Relaxed crystal structures

LiLaAu4O8 (I-4), relaxed in r2SCAN:
{"group": "I-4", "cell": {"a": 6.05, "c": 10.146}, "sites": [["La", "2a", 0, 0, 0], ["Li", "2c", 0, 0.5, 0.25], ["Au", "8g", 0.5014, 0.2529, 0.1262], ["O", "8g", 0.2122, 0.3462, 0.0477], ["O", "8g", 0.7932, 0.1581, 0.202]]}

LaAuO3 (Ama2), relaxed in r2SCAN:
{"group": "Ama2", "cell": {"a": 5.704, "b": 13.156, "c": 4.037}, "sites": [["La", "4b", 0.25, 0.1684, 0.738], ["Au", "4b", 0.25, 0.9206, 0.0695], ["O", "8c", 0.006, 0.8293, 0.2512], ["O", "4a", 0, 0, 0.8292]]}

LaAu3O3 (R-3c), relaxed in r2SCAN:
{"group": "R-3c", "cell": {"a": 11.012, "c": 7.246}, "sites": [["La", "6b", 0, 0, 0], ["Au", "18d", 0.5, 0, 0], ["O", "18e", 0.1509, 0, 0.25]]}

LaAuO2 (Pnnm), relaxed in r2SCAN:
{"group": "Pnnm", "cell": {"a": 5.508, "b": 6.463, "c": 3.837}, "sites": [["La", "2a", 0, 0, 0], ["Au", "2c", 0, 0.5, 0], ["O", "4g", 0.3017, 0.3269, 0]]}
